Relaxed structures: I-42m Cu2CdGeTe4(001) on F-43m ZnTe(100)

1 cell of Cu2CdGeTe4(001) on 2 of ZnTe(100), with [100] along [001]; the film is strained by −1.1% and −1.1% in the plane and +1.5% along its normal. The learned potential PET-MAD placed the film on the substrate, for up to three pairs of terminations. DFT then relaxed up to 6 Å on each side of the interface, with the rest of the substrate held and the rest of the film rigid, and the same atoms of each slab alone.

The strained slab of I-42m Cu2CdGeTe4(001) alone (4 Cd, 8 Cu, 4 Ge and 16 Te atoms), relaxed in r2SCAN+rVV10:
32
Lattice="4.303 4.303 0 -4.303 4.303 0 0 0 35.84" pbc="T T F"
Cu -0.006 8.593 7.101
Te -0.191 2.381 7.161
Te 0.173 6.198 7.162
Cd -2.161 6.436 8.769
Ge 2.143 6.437 8.884
Te -2.176 4.191 10.512
Te 2.15 4.378 10.513
Cu -0.015 4.285 11.869
Cu -0.014 8.585 11.867
Te 0.114 2.132 13.232
Te -0.126 6.437 13.236
Ge -2.159 6.433 14.896
Cd 2.146 6.432 14.897
Te 2.138 4.161 16.559
Te -2.165 4.4 16.559
Cu -0.014 4.282 17.925
Cu -0.015 8.588 17.927
Te -0.126 2.134 19.295
Te 0.114 6.435 19.29
Cd -2.157 6.432 20.955
Ge 2.144 6.433 20.955
Te -2.165 4.161 22.618
Te 2.138 4.4 22.617
Cu -0.015 4.285 23.986
Cu -0.014 8.585 23.984
Te 0.083 2.144 25.341
Te -0.102 6.425 25.345
Ge -2.161 6.427 26.964
Cd 2.142 6.429 27.095
Te 2.4 4.088 28.671
Cu -0.001 4.28 28.72
Te -2.403 4.464 28.677

The interface (4 Cd, 8 Cu, 4 Ge, 28 Te and 12 Zn atoms), relaxed in r2SCAN+rVV10:
56
Lattice="4.303 4.303 0 -4.303 4.303 0 0 0 56" pbc="T T F"
Te 0.006 6.438 6.595
Zn -1.569 6.461 8.521
Zn 1.576 6.464 8.526
Te -2.152 4.312 9.917
Te 2.153 4.307 9.915
Zn 0 0.021 11.456
Zn 0.001 4.281 11.453
Te 0 2.151 12.967
Te 0 6.455 12.967
Zn -2.151 2.151 14.488
Zn 2.151 2.151 14.488
Te -2.151 4.303 16.01
Te 2.151 4.303 16.01
Zn 0 0 17.531
Zn 0 4.303 17.531
Te 0 2.151 19.052
Te 0 6.455 19.052
Zn 2.13 6.447 20.575
Zn -2.138 6.466 20.555
Te -2.117 4.322 22.088
Te 2.2 4.291 22.113
Zn 0.083 0.563 23.523
Zn 0.055 3.761 23.484
Te -0.369 2.183 25.38
Cu 1.452 2.493 27.197
Te -2.256 4.513 27.887
Te 1.673 4.867 27.877
Cd -0.301 0.408 29.461
Ge -0.292 4.707 29.594
Te -0.286 2.648 31.212
Te -0.301 6.772 31.202
Cu -2.446 2.555 32.563
Cu 1.858 2.552 32.561
Te -2.557 4.706 33.931
Te 1.985 4.704 33.926
Ge -0.287 0.399 35.591
Cd -0.285 4.701 35.591
Te -0.294 2.431 37.253
Te -0.294 6.972 37.253
Cu -2.445 2.552 38.62
Cu 1.857 2.555 38.621
Te -2.318 4.704 39.984
Te 1.746 4.706 39.989
Cd -0.285 0.398 41.65
Ge -0.287 4.702 41.649
Te -0.294 2.669 43.312
Te -0.294 6.734 43.312
Cu -2.446 2.555 44.68
Cu 1.858 2.552 44.678
Te -2.534 4.694 46.039
Te 1.955 4.716 46.036
Ge -0.289 0.394 47.658
Cd -0.29 4.699 47.789
Te -0.032 2.358 49.365
Cu -2.433 2.55 49.415
Te -0.532 7.036 49.372
